Relaxed structures from a DFT study of the Σ73 (830)[001] symmetric tilt grain boundary in fcc Ir

They can include metastable forms and reference structures, such as a clean host or a free molecule. Learned potentials proposed many of the starting structures, and made any amorphous part.

One form of the boundary (Ir120), relaxed in r2SCAN:
120
Lattice="3.845 0 0 -1.9225 16.4258 0 0 0 27.8348" pbc="T T T"
Ir 1.922 11.851 0.229
Ir 1.922 5.812 0.337
Ir 0 16.148 0.64
Ir 0 10.049 0.912
Ir 0 4.003 1.015
Ir 1.922 14.327 1.338
Ir 1.922 8.269 1.565
Ir 1.922 2.208 1.705
Ir 0 12.516 2.064
Ir 0 6.475 2.195
Ir 0 0.39 2.398
Ir 1.922 10.745 2.715
Ir 1.922 4.693 2.782
Ir 0 14.994 3.106
Ir 0 8.945 3.392
Ir 0 2.898 3.479
Ir 1.922 13.2 3.874
Ir 1.922 7.138 4.042
Ir 1.922 1.087 4.16
Ir 0 11.412 4.579
Ir 0 5.369 4.661
Ir 1.922 15.689 4.885
Ir 1.922 9.607 5.145
Ir 1.922 3.559 5.162
Ir 0 13.854 5.68
Ir 0 7.8 5.86
Ir 0 1.83 5.958
Ir 1.922 5.884 6.389
Ir 1.922 12.004 6.366
Ir 0 16.333 6.449
Ir 1.922 14.766 7.463
Ir 1.922 2.918 7.558
Ir 1.922 8.907 7.572
Ir 0 4.806 8.066
Ir 0 10.833 8.133
Ir 1.922 0.559 8.718
Ir 1.922 6.567 8.807
Ir 1.922 12.617 8.894
Ir 0 2.328 9.25
Ir 0 8.391 9.318
Ir 0 14.451 9.477
Ir 1.922 4.115 9.881
Ir 1.922 10.156 9.946
Ir 1.922 16.288 10.323
Ir 0 5.944 10.531
Ir 0 11.973 10.624
Ir 1.922 1.669 11.091
Ir 1.922 7.722 11.21
Ir 1.922 13.794 11.333
Ir 0 3.455 11.703
Ir 0 9.504 11.799
Ir 0 15.574 12.055
Ir 1.922 5.262 12.345
Ir 1.922 11.309 12.445
Ir 0 0.97 12.802
Ir 0 7.047 12.999
Ir 0 13.096 13.116
Ir 1.922 2.807 13.524
Ir 1.922 8.848 13.664
Ir 1.922 14.901 13.848
Ir 0 4.575 14.147
Ir 0 10.614 14.254
Ir 1.922 0.278 14.557
Ir 1.922 6.377 14.83
Ir 1.922 12.423 14.933
Ir 0 2.099 15.256
Ir 0 8.157 15.482
Ir 0 14.218 15.622
Ir 1.922 3.91 15.981
Ir 1.922 9.951 16.113
Ir 1.922 16.035 16.315
Ir 0 5.681 16.633
Ir 0 11.733 16.7
Ir 1.922 1.432 17.024
Ir 1.922 7.481 17.309
Ir 1.922 13.528 17.397
Ir 0 3.225 17.792
Ir 0 9.288 17.959
Ir 0 15.339 18.077
Ir 1.922 5.014 18.497
Ir 1.922 11.056 18.578
Ir 0 0.737 18.803
Ir 0 6.819 19.062
Ir 0 12.867 19.079
Ir 1.922 2.572 19.597
Ir 1.922 8.626 19.778
Ir 1.922 14.596 19.876
Ir 0 4.421 20.284
Ir 0 10.542 20.307
Ir 1.922 0.093 20.366
Ir 0 1.66 21.38
Ir 0 7.519 21.489
Ir 0 13.507 21.476
Ir 1.922 11.619 21.984
Ir 1.922 5.593 22.05
Ir 0 15.867 22.635
Ir 0 9.859 22.725
Ir 0 3.808 22.811
Ir 1.922 8.035 23.236
Ir 1.922 14.098 23.167
Ir 1.922 1.974 23.394
Ir 0 12.311 23.799
Ir 0 6.27 23.863
Ir 0 0.138 24.241
Ir 1.922 10.482 24.449
Ir 1.922 4.452 24.541
Ir 0 14.757 25.008
Ir 0 8.704 25.127
Ir 0 2.631 25.25
Ir 1.922 12.971 25.62
Ir 1.922 6.921 25.717
Ir 1.922 0.852 25.973
Ir 0 11.163 26.263
Ir 0 5.117 26.362
Ir 1.922 15.456 26.719
Ir 1.922 9.378 26.916
Ir 1.922 3.33 27.033
Ir 0 13.619 27.441
Ir 0 7.578 27.582
Ir 0 1.525 27.765

One form of the boundary (Ir238), relaxed in r2SCAN:
238
Lattice="7.69 0 0 1.9225 16.4258 0 0 0 27.599" pbc="T T T"
Ir 1.921 15.053 0.013
Ir 5.768 15.054 0.013
Ir 1.922 8.979 0.209
Ir 5.767 8.982 0.211
Ir 1.922 2.893 0.392
Ir 5.767 2.891 0.352
Ir 3.844 13.233 0.744
Ir 7.689 13.245 0.713
Ir 3.844 7.163 0.863
Ir 7.689 7.162 0.862
Ir 3.844 1.091 1.078
Ir 7.687 1.089 1.077
Ir 1.917 11.447 1.38
Ir 5.771 11.45 1.38
Ir 1.922 5.384 1.512
Ir 5.766 5.382 1.513
Ir 3.844 15.717 1.818
Ir 7.688 15.721 1.809
Ir 7.689 9.643 2.049
Ir 3.843 9.649 2.051
Ir 3.846 3.561 2.168
Ir 7.686 3.562 2.169
Ir 1.911 13.929 2.5
Ir 5.776 13.929 2.5
Ir 1.924 7.867 2.654
Ir 5.763 7.87 2.652
Ir 1.92 1.757 2.863
Ir 5.766 1.758 2.855
Ir 3.843 12.122 3.213
Ir 7.689 12.116 3.196
Ir 3.844 6.062 3.313
Ir 7.688 6.058 3.309
Ir 1.922 16.416 3.6
Ir 5.764 16.416 3.6
Ir 1.921 4.252 3.941
Ir 5.765 4.253 3.942
Ir 1.919 10.318 3.866
Ir 5.767 10.318 3.865
Ir 3.842 14.609 4.313
Ir 7.688 14.597 4.309
Ir 3.843 8.538 4.522
Ir 7.688 8.512 4.501
Ir 3.847 2.473 4.648
Ir 7.684 2.471 4.647
Ir 1.922 6.706 5.047
Ir 5.765 6.708 5.038
Ir 1.937 12.8 5.043
Ir 5.749 12.801 5.043
Ir 1.92 0.667 5.407
Ir 5.765 0.679 5.375
Ir 3.846 4.949 5.738
Ir 7.687 4.95 5.736
Ir 7.688 10.944 5.687
Ir 3.843 10.976 5.697
Ir 1.926 15.31 6.062
Ir 5.758 15.31 6.061
Ir 5.771 9.048 6.244
Ir 1.915 9.05 6.244
Ir 1.919 3.087 6.264
Ir 5.766 3.094 6.281
Ir 7.688 13.415 6.748
Ir 3.842 13.552 6.862
Ir 3.784 1.36 7.388
Ir 7.747 1.357 7.387
Ir 1.922 5.762 7.416
Ir 5.768 5.793 7.41
Ir 1.924 11.763 7.467
Ir 5.763 11.764 7.467
Ir 7.686 15.866 7.72
Ir 3.838 7.681 7.882
Ir 7.696 7.68 7.887
Ir 1.924 3.351 8.626
Ir 5.768 3.425 8.616
Ir 2.393 15.288 8.602
Ir 5.288 15.282 8.597
Ir 1.921 9.439 8.704
Ir 5.769 9.438 8.701
Ir 3.843 5.186 9.129
Ir 7.691 5.187 9.129
Ir 3.845 11.263 9.241
Ir 7.689 11.274 9.245
Ir 1.923 0.879 9.432
Ir 5.769 1.043 9.593
Ir 1.923 6.973 9.727
Ir 5.766 6.98 9.731
Ir 1.932 13.056 9.887
Ir 5.759 13.058 9.888
Ir 3.845 2.741 10.269
Ir 7.69 2.741 10.268
Ir 3.846 8.811 10.399
Ir 7.689 8.817 10.4
Ir 7.692 14.893 10.451
Ir 3.844 14.867 10.683
Ir 1.922 4.526 10.973
Ir 5.768 4.554 10.994
Ir 1.921 10.606 11.073
Ir 5.769 10.609 11.071
Ir 3.855 0.259 11.28
Ir 7.681 0.26 11.281
Ir 3.845 6.346 11.564
Ir 7.69 6.346 11.563
Ir 3.845 12.393 11.684
Ir 7.69 12.424 11.652
Ir 1.923 2.047 12.013
Ir 5.768 2.066 12.059
Ir 1.923 8.127 12.21
Ir 5.767 8.13 12.212
Ir 1.879 14.228 12.362
Ir 5.812 14.229 12.362
Ir 3.842 3.855 12.727
Ir 7.694 3.854 12.727
Ir 3.847 9.921 12.859
Ir 7.689 9.923 12.859
Ir 3.846 16.013 13.091
Ir 7.691 16.012 13.085
Ir 1.923 5.674 13.402
Ir 5.769 5.667 13.418
Ir 1.922 11.755 13.504
Ir 5.77 11.755 13.504
Ir 3.845 1.371 13.812
Ir 7.692 1.373 13.812
Ir 3.845 7.444 14.011
Ir 7.691 7.447 14.009
Ir 3.846 13.535 14.152
Ir 7.691 13.532 14.192
Ir 1.924 3.181 14.513
Ir 5.769 3.192 14.543
Ir 1.924 9.263 14.662
Ir 5.769 9.263 14.663
Ir 1.925 15.336 14.877
Ir 5.768 15.335 14.877
Ir 3.842 4.976 15.179
Ir 7.696 4.979 15.179
Ir 3.847 11.044 15.313
Ir 7.691 11.042 15.311
Ir 1.924 0.705 15.609
Ir 5.769 0.709 15.617
Ir 1.924 6.783 15.849
Ir 5.769 6.777 15.851
Ir 1.926 12.863 15.968
Ir 5.766 12.865 15.968
Ir 3.837 2.497 16.3
Ir 7.702 2.497 16.299
Ir 3.85 8.555 16.451
Ir 7.689 8.558 16.453
Ir 3.847 14.668 16.655
Ir 7.692 14.669 16.663
Ir 1.924 4.31 16.996
Ir 5.769 4.303 17.013
Ir 1.924 10.368 17.109
Ir 5.769 10.364 17.112
Ir 3.849 0.01 17.399
Ir 7.69 0.01 17.4
Ir 3.846 6.108 17.664
Ir 7.693 6.108 17.665
Ir 3.847 12.172 17.741
Ir 7.692 12.173 17.741
Ir 1.925 1.829 18.108
Ir 5.77 1.817 18.113
Ir 1.924 7.913 18.301
Ir 5.77 7.888 18.322
Ir 1.929 13.955 18.447
Ir 5.765 13.953 18.447
Ir 3.863 3.625 18.842
Ir 7.676 3.626 18.843
Ir 3.848 9.718 18.838
Ir 7.691 9.72 18.847
Ir 3.848 15.747 19.174
Ir 7.692 15.759 19.206
Ir 5.769 5.45 19.496
Ir 1.925 5.482 19.487
Ir 1.926 11.476 19.536
Ir 5.767 11.477 19.537
Ir 3.855 1.116 19.86
Ir 7.686 1.116 19.861
Ir 3.841 7.378 20.043
Ir 7.698 7.375 20.044
Ir 3.847 13.332 20.08
Ir 7.693 13.339 20.064
Ir 1.925 3.011 20.547
Ir 5.77 2.874 20.662
Ir 3.845 10.633 21.209
Ir 7.691 10.664 21.216
Ir 1.865 15.068 21.187
Ir 5.828 15.066 21.188
Ir 3.85 4.661 21.266
Ir 7.688 4.662 21.267
Ir 1.926 0.56 21.52
Ir 1.916 8.746 21.687
Ir 5.775 8.745 21.681
Ir 4.324 1.144 22.396
Ir 7.219 1.138 22.402
Ir 3.845 13 22.415
Ir 7.688 13.074 22.425
Ir 3.844 6.988 22.5
Ir 7.691 6.987 22.504
Ir 1.921 11.238 22.929
Ir 5.769 11.239 22.928
Ir 1.924 5.151 23.045
Ir 5.767 5.162 23.041
Ir 7.69 15.547 23.232
Ir 3.844 15.382 23.393
Ir 3.846 9.446 23.53
Ir 7.69 9.452 23.526
Ir 3.853 3.368 23.687
Ir 7.681 3.37 23.686
Ir 1.922 13.685 24.068
Ir 5.767 13.684 24.068
Ir 1.923 7.609 24.2
Ir 5.767 7.615 24.199
Ir 1.92 1.532 24.251
Ir 5.768 1.559 24.483
Ir 3.845 11.871 24.794
Ir 7.69 11.9 24.772
Ir 3.843 5.817 24.871
Ir 7.692 5.82 24.872
Ir 1.931 16.166 25.08
Ir 5.757 16.166 25.08
Ir 1.922 10.079 25.363
Ir 5.767 10.08 25.363
Ir 1.922 4.002 25.452
Ir 5.767 4.033 25.483
Ir 7.689 14.379 25.812
Ir 3.845 14.36 25.859
Ir 3.846 8.296 26.012
Ir 7.689 8.299 26.009
Ir 3.8 2.197 26.161
Ir 7.734 2.197 26.162
Ir 1.918 12.572 26.527
Ir 5.771 12.571 26.527
Ir 1.924 6.503 26.659
Ir 5.765 6.505 26.658
Ir 1.922 0.414 26.884
Ir 5.767 0.413 26.891
Ir 3.844 10.758 27.218
Ir 7.689 10.752 27.202
Ir 3.842 4.671 27.303
Ir 7.69 4.671 27.303

One form of the boundary (Ir242), relaxed in r2SCAN:
242
Lattice="7.69 0 0 1.9225 16.4258 0 0 0 28.0784" pbc="T T T"
Ir 7.657 1.756 0.01
Ir 1.877 12.068 0.246
Ir 5.733 12.075 0.231
Ir 1.89 6.041 0.406
Ir 5.73 6.036 0.394
Ir 7.651 16.397 0.634
Ir 3.806 16.353 0.704
Ir 3.809 10.28 0.946
Ir 7.656 10.275 0.931
Ir 3.808 4.235 1.09
Ir 7.654 4.235 1.104
Ir 1.887 14.544 1.365
Ir 5.724 14.548 1.351
Ir 1.888 8.499 1.594
Ir 5.733 8.504 1.578
Ir 1.898 2.442 1.765
Ir 5.719 2.447 1.759
Ir 3.805 12.747 2.069
Ir 7.648 12.742 2.079
Ir 3.813 6.694 2.242
Ir 7.656 6.698 2.232
Ir 3.807 0.613 2.433
Ir 7.649 0.623 2.44
Ir 1.862 10.971 2.748
Ir 5.751 10.968 2.743
Ir 1.891 4.911 2.886
Ir 5.728 4.916 2.882
Ir 7.649 15.255 3.072
Ir 3.798 15.216 3.161
Ir 3.816 9.153 3.413
Ir 7.656 9.163 3.434
Ir 3.812 3.128 3.556
Ir 7.651 3.139 3.579
Ir 1.874 13.427 3.897
Ir 5.708 13.418 3.86
Ir 1.893 7.361 4.06
Ir 5.74 7.373 4.057
Ir 1.886 1.3 4.193
Ir 5.731 1.324 4.186
Ir 3.81 11.62 4.519
Ir 7.654 11.625 4.631
Ir 3.815 5.612 4.741
Ir 7.656 5.596 4.705
Ir 1.87 15.901 4.888
Ir 5.721 15.938 4.883
Ir 1.906 9.788 5.199
Ir 5.721 9.814 5.215
Ir 1.888 3.775 5.368
Ir 5.741 3.792 5.367
Ir 7.596 14.196 5.469
Ir 3.772 14.021 5.758
Ir 3.827 8.036 5.888
Ir 7.666 8.041 5.862
Ir 3.818 1.979 6.005
Ir 7.661 1.959 5.965
Ir 1.868 0.093 6.5
Ir 5.719 0.146 6.517
Ir 1.835 6.177 6.461
Ir 5.79 6.19 6.468
Ir 2.198 11.956 6.54
Ir 5.505 12.099 6.482
Ir 3.812 4.433 7.161
Ir 7.741 13.027 7.558
Ir 1.899 2.651 7.69
Ir 5.789 2.693 7.693
Ir 1.946 8.755 7.665
Ir 5.785 8.769 7.665
Ir 5.686 14.865 7.679
Ir 2.006 14.931 7.838
Ir 7.719 4.558 8.192
Ir 3.882 10.645 8.301
Ir 7.74 10.553 8.317
Ir 1.978 0.258 8.892
Ir 5.822 0.282 8.88
Ir 1.991 6.314 8.922
Ir 5.779 6.323 8.927
Ir 5.742 12.444 9.045
Ir 2.028 12.45 9.059
Ir 3.875 2.076 9.416
Ir 7.713 2.09 9.403
Ir 7.721 8.138 9.474
Ir 3.875 8.16 9.466
Ir 3.887 14.218 9.721
Ir 7.733 14.262 9.784
Ir 1.966 3.898 9.988
Ir 5.786 3.907 10
Ir 1.95 9.938 10.095
Ir 5.81 9.942 10.094
Ir 1.959 16.056 10.514
Ir 5.814 16.051 10.512
Ir 3.882 5.72 10.655
Ir 7.724 5.695 10.66
Ir 3.886 11.739 10.841
Ir 7.724 11.746 10.832
Ir 1.961 1.433 11.219
Ir 5.797 1.444 11.223
Ir 1.957 7.494 11.332
Ir 5.801 7.499 11.333
Ir 1.964 13.554 11.548
Ir 5.803 13.562 11.532
Ir 3.879 3.244 11.809
Ir 7.727 3.232 11.832
Ir 3.878 9.286 11.952
Ir 7.724 9.277 11.969
Ir 3.886 15.339 12.241
Ir 7.728 15.347 12.264
Ir 1.961 5.039 12.474
Ir 5.802 5.044 12.484
Ir 1.945 11.07 12.637
Ir 5.818 11.069 12.64
Ir 3.888 0.748 12.958
Ir 7.721 0.744 12.965
Ir 3.878 6.826 13.145
Ir 7.727 6.818 13.132
Ir 3.878 12.861 13.307
Ir 7.728 12.863 13.321
Ir 1.95 2.578 13.643
Ir 5.817 2.581 13.638
Ir 1.956 8.614 13.815
Ir 5.805 8.607 13.807
Ir 1.955 14.669 14.049
Ir 5.811 14.673 14.036
Ir 3.88 4.351 14.27
Ir 7.735 4.357 14.285
Ir 3.882 10.39 14.433
Ir 7.723 10.384 14.445
Ir 1.961 0.029 14.673
Ir 5.807 0.073 14.743
Ir 5.803 6.145 14.985
Ir 1.956 6.151 14.97
Ir 1.959 12.191 15.143
Ir 5.804 12.191 15.129
Ir 3.889 1.878 15.39
Ir 7.726 1.882 15.404
Ir 3.88 7.922 15.617
Ir 7.724 7.927 15.633
Ir 3.893 13.978 15.798
Ir 7.715 13.984 15.804
Ir 1.965 3.684 16.118
Ir 5.808 3.679 16.109
Ir 1.956 9.728 16.271
Ir 5.799 9.732 16.281
Ir 1.963 15.803 16.48
Ir 5.805 15.813 16.472
Ir 3.861 5.458 16.782
Ir 7.751 5.455 16.788
Ir 3.884 11.51 16.921
Ir 7.721 11.515 16.925
Ir 1.964 1.171 17.111
Ir 5.815 1.21 17.2
Ir 1.956 7.262 17.474
Ir 5.796 7.273 17.452
Ir 1.962 13.287 17.618
Ir 5.801 13.298 17.595
Ir 3.904 3.008 17.899
Ir 7.738 2.999 17.936
Ir 3.873 9.053 18.097
Ir 7.719 9.065 18.099
Ir 3.881 15.101 18.225
Ir 7.727 15.126 18.232
Ir 5.802 4.806 18.558
Ir 1.958 4.801 18.67
Ir 1.957 10.83 18.744
Ir 5.797 10.814 18.78
Ir 3.891 0.487 18.922
Ir 7.743 0.524 18.927
Ir 7.706 6.638 19.238
Ir 3.891 6.612 19.254
Ir 3.871 12.634 19.407
Ir 7.724 12.651 19.407
Ir 2.016 2.229 19.509
Ir 5.84 2.405 19.797
Ir 1.946 8.385 19.901
Ir 5.785 8.39 19.928
Ir 5.795 14.447 20.044
Ir 1.951 14.467 20.004
Ir 4.107 4.327 20.522
Ir 3.822 10.236 20.508
Ir 7.778 10.249 20.5
Ir 7.745 16.333 20.539
Ir 7.414 4.47 20.579
Ir 3.894 16.28 20.556
Ir 5.801 11.993 21.201
Ir 1.871 3.399 21.597
Ir 3.927 1.561 21.718
Ir 3.828 7.657 21.704
Ir 7.667 7.671 21.705
Ir 3.823 13.732 21.732
Ir 7.714 13.775 21.729
Ir 7.606 1.495 21.877
Ir 1.894 11.868 22.231
Ir 5.731 5.781 22.34
Ir 1.873 5.873 22.356
Ir 3.791 16.144 22.919
Ir 7.634 16.167 22.931
Ir 3.833 10.102 22.967
Ir 7.622 10.112 22.961
Ir 3.871 3.981 23.084
Ir 7.585 3.976 23.098
Ir 1.899 14.336 23.442
Ir 1.891 8.287 23.513
Ir 5.737 8.266 23.505
Ir 5.737 14.35 23.456
Ir 1.88 2.164 23.824
Ir 5.725 2.207 23.76
Ir 3.826 12.518 24.039
Ir 7.646 12.528 24.027
Ir 3.802 6.484 24.133
Ir 7.663 6.488 24.134
Ir 3.798 0.375 24.551
Ir 7.653 0.37 24.553
Ir 1.888 10.731 24.699
Ir 5.731 10.706 24.694
Ir 1.889 4.68 24.872
Ir 5.726 4.687 24.88
Ir 3.815 14.981 25.263
Ir 7.651 14.992 25.259
Ir 3.811 8.927 25.372
Ir 7.655 8.932 25.371
Ir 3.81 2.864 25.571
Ir 7.649 2.872 25.588
Ir 5.733 13.182 25.848
Ir 1.885 13.194 25.871
Ir 1.888 7.148 26.008
Ir 5.735 7.14 25.991
Ir 1.884 1.079 26.304
Ir 5.727 1.087 26.28
Ir 3.811 11.382 26.523
Ir 7.651 11.386 26.514
Ir 3.795 5.356 26.679
Ir 7.668 5.356 26.677
Ir 1.892 15.682 27.004
Ir 5.725 15.677 26.998
Ir 1.886 9.608 27.171
Ir 5.734 9.6 27.184
Ir 5.734 3.565 27.346
Ir 1.885 3.563 27.36
Ir 3.795 13.845 27.677
Ir 7.662 13.848 27.683
Ir 3.808 7.819 27.847
Ir 7.657 7.811 27.854
Ir 3.802 1.753 28.075

One form of the boundary (Ir124), relaxed in r2SCAN:
124
Lattice="3.845 0 0 -1.9225 16.4258 0 0 0 28.7523" pbc="T T T"
Ir 0.961 15.802 0.069
Ir 0.961 9.725 0.295
Ir 0.961 3.652 0.413
Ir -0.961 14.017 0.726
Ir 2.884 7.933 0.911
Ir 2.884 1.847 1.128
Ir 0.961 12.209 1.444
Ir 0.961 6.124 1.57
Ir 0.961 0.045 1.829
Ir -0.961 10.41 2.123
Ir 2.884 4.329 2.232
Ir 0.961 14.674 2.558
Ir 0.961 8.609 2.742
Ir 0.961 2.52 2.902
Ir -0.961 12.898 3.234
Ir 2.884 6.824 3.331
Ir 2.884 0.706 3.605
Ir 0.961 11.086 3.927
Ir 0.961 5.016 4.016
Ir -0.961 15.345 4.389
Ir -0.961 9.281 4.588
Ir 2.884 3.21 4.673
Ir 0.961 13.562 5.09
Ir 0.961 7.498 5.203
Ir 0.961 1.399 5.405
Ir 2.884 5.681 5.692
Ir -0.961 11.758 5.675
Ir 0.961 15.998 6.185
Ir 0.961 9.931 6.396
Ir 0.961 3.956 6.484
Ir 2.884 8.009 6.918
Ir -0.961 14.157 6.892
Ir 2.884 2.042 6.975
Ir 0.961 0.475 7.986
Ir 2.884 5.028 8.085
Ir -0.961 11.05 8.1
Ir 0.961 6.923 8.586
Ir 0.961 12.975 8.669
Ir 2.884 2.672 9.255
Ir -0.961 8.697 9.325
Ir -0.961 14.761 9.43
Ir 0.961 4.442 9.77
Ir 0.961 10.532 9.843
Ir 2.884 0.159 10.035
Ir 2.884 6.234 10.4
Ir -0.961 12.305 10.469
Ir 0.961 1.991 10.866
Ir 0.961 8.064 11.039
Ir 0.961 14.115 11.175
Ir 2.884 3.79 11.624
Ir -0.961 9.86 11.712
Ir -0.961 15.934 11.888
Ir 0.961 5.576 12.225
Ir 0.961 11.647 12.326
Ir 2.884 1.281 12.609
Ir 2.884 7.384 12.841
Ir -0.961 13.457 12.989
Ir 0.961 3.099 13.353
Ir 0.961 9.176 13.49
Ir 0.961 15.249 13.679
Ir 2.884 4.917 14.046
Ir -0.961 10.981 14.152
Ir 0.961 0.624 14.445
Ir 0.961 6.701 14.671
Ir 0.961 12.773 14.789
Ir 2.884 2.409 15.102
Ir -0.961 8.493 15.287
Ir -0.961 14.579 15.505
Ir 0.961 4.217 15.82
Ir 0.961 10.301 15.946
Ir 0.961 16.381 16.205
Ir 2.884 6.016 16.499
Ir -0.961 12.097 16.608
Ir 0.961 1.752 16.934
Ir 0.961 7.817 17.118
Ir 0.961 13.906 17.278
Ir 2.884 3.528 17.61
Ir -0.961 9.601 17.707
Ir -0.961 15.72 17.981
Ir 0.961 5.34 18.303
Ir 0.961 11.41 18.392
Ir 2.884 1.081 18.765
Ir 2.884 7.145 18.964
Ir -0.961 13.216 19.049
Ir 0.961 2.864 19.466
Ir 0.961 8.928 19.579
Ir 0.961 15.026 19.781
Ir 2.884 4.668 20.051
Ir -0.961 10.745 20.068
Ir 0.961 0.428 20.562
Ir 0.961 6.495 20.772
Ir 0.961 12.47 20.86
Ir 2.884 2.269 21.268
Ir -0.961 8.416 21.294
Ir -0.961 14.384 21.351
Ir 0.961 15.951 22.362
Ir 2.884 5.376 22.476
Ir -0.961 11.398 22.462
Ir 0.961 3.45 23.045
Ir 0.961 9.503 22.962
Ir -0.961 13.753 23.631
Ir 2.884 7.728 23.701
Ir 2.884 1.664 23.806
Ir 0.961 11.984 24.146
Ir 0.961 5.894 24.219
Ir -0.961 16.267 24.411
Ir 2.884 4.121 24.846
Ir -0.961 10.192 24.776
Ir 0.961 14.435 25.242
Ir 0.961 8.362 25.415
Ir 0.961 2.311 25.551
Ir -0.961 12.636 26
Ir 2.884 6.566 26.088
Ir 2.884 0.492 26.264
Ir 0.961 10.849 26.601
Ir 0.961 4.778 26.702
Ir -0.961 15.145 26.985
Ir -0.961 9.042 27.217
Ir 2.884 2.969 27.365
Ir 0.961 13.327 27.729
Ir 0.961 7.25 27.867
Ir 0.961 1.177 28.055
Ir -0.961 11.508 28.422
Ir 2.884 5.445 28.529

One form of the boundary (Ir120), relaxed in r2SCAN:
120
Lattice="3.845 0 0 -1.9225 16.4258 0 0 0 27.8565" pbc="T T T"
Ir 1.922 12.125 0.26
Ir 1.922 6.082 0.387
Ir 0 16.414 0.638
Ir 0 10.322 0.956
Ir 0 4.285 1.06
Ir 1.922 14.599 1.331
Ir 1.922 8.546 1.592
Ir 1.922 2.512 1.7
Ir 0 12.789 2.082
Ir 0 6.755 2.236
Ir 0 0.666 2.382
Ir 1.922 11.01 2.774
Ir 1.922 4.979 2.855
Ir 0 15.264 3.106
Ir 0 9.219 3.441
Ir 0 3.166 3.507
Ir 1.922 13.496 3.863
Ir 1.922 1.37 4.107
Ir 1.922 7.416 4.061
Ir 0 11.694 4.61
Ir 0 5.639 4.704
Ir 1.922 15.99 4.838
Ir 1.922 3.806 5.26
Ir 1.922 9.889 5.318
Ir 0 14.165 5.686
Ir 0 2.024 5.906
Ir 0 8.052 5.907
Ir 1.922 12.406 6.344
Ir 1.922 0.204 6.424
Ir 1.922 6.135 6.433
Ir 0 10.57 7.121
Ir 1.922 2.686 7.59
Ir 1.922 14.869 7.611
Ir 1.922 8.726 7.672
Ir 0 4.571 8.003
Ir 1.922 0.191 8.785
Ir 1.922 6.318 8.884
Ir 1.922 12.285 8.865
Ir 0 2.047 9.285
Ir 0 8.122 9.424
Ir 0 14.112 9.515
Ir 1.922 3.86 9.89
Ir 1.922 9.899 10.047
Ir 1.922 15.97 10.352
Ir 0 5.677 10.572
Ir 0 11.696 10.65
Ir 1.922 1.393 11.09
Ir 1.922 7.451 11.26
Ir 1.922 13.487 11.355
Ir 0 3.199 11.71
Ir 0 9.242 11.844
Ir 0 15.288 12.095
Ir 1.922 4.98 12.394
Ir 1.922 11.039 12.503
Ir 0 0.682 12.81
Ir 0 6.767 13.049
Ir 0 12.814 13.162
Ir 1.922 2.515 13.514
Ir 1.922 8.576 13.705
Ir 1.922 14.615 13.873
Ir 0 4.301 14.188
Ir 0 10.344 14.315
Ir 1.922 0.012 14.566
Ir 1.922 6.104 14.884
Ir 1.922 12.141 14.989
Ir 0 1.827 15.259
Ir 0 7.88 15.52
Ir 0 13.914 15.628
Ir 1.922 3.637 16.01
Ir 1.922 9.671 16.165
Ir 1.922 15.76 16.311
Ir 0 5.416 16.702
Ir 0 11.447 16.783
Ir 1.922 1.162 17.034
Ir 1.922 7.207 17.369
Ir 1.922 13.26 17.435
Ir 0 2.929 17.791
Ir 0 9.009 17.989
Ir 0 15.056 18.036
Ir 1.922 4.732 18.538
Ir 1.922 10.787 18.632
Ir 0 0.436 18.767
Ir 0 6.537 19.246
Ir 0 12.62 19.188
Ir 1.922 2.261 19.615
Ir 1.922 8.373 19.836
Ir 1.922 14.402 19.834
Ir 0 4.019 20.272
Ir 0 10.291 20.361
Ir 0 16.222 20.352
Ir 1.922 5.856 21.049
Ir 0 1.557 21.539
Ir 0 13.74 21.518
Ir 0 7.7 21.6
Ir 1.922 11.855 21.931
Ir 0 16.235 22.713
Ir 0 4.141 22.793
Ir 0 10.108 22.812
Ir 1.922 14.379 23.214
Ir 1.922 2.313 23.443
Ir 1.922 8.304 23.352
Ir 0 12.566 23.818
Ir 0 6.527 23.976
Ir 0 0.456 24.28
Ir 1.922 10.749 24.5
Ir 1.922 4.73 24.579
Ir 0 15.032 25.018
Ir 0 8.974 25.188
Ir 0 2.939 25.283
Ir 1.922 13.227 25.638
Ir 1.922 7.184 25.772
Ir 1.922 1.138 26.024
Ir 0 11.446 26.322
Ir 0 5.386 26.431
Ir 1.922 15.743 26.738
Ir 1.922 9.659 26.977
Ir 1.922 3.612 27.09
Ir 0 13.911 27.442
Ir 0 7.85 27.633
Ir 0 1.81 27.802
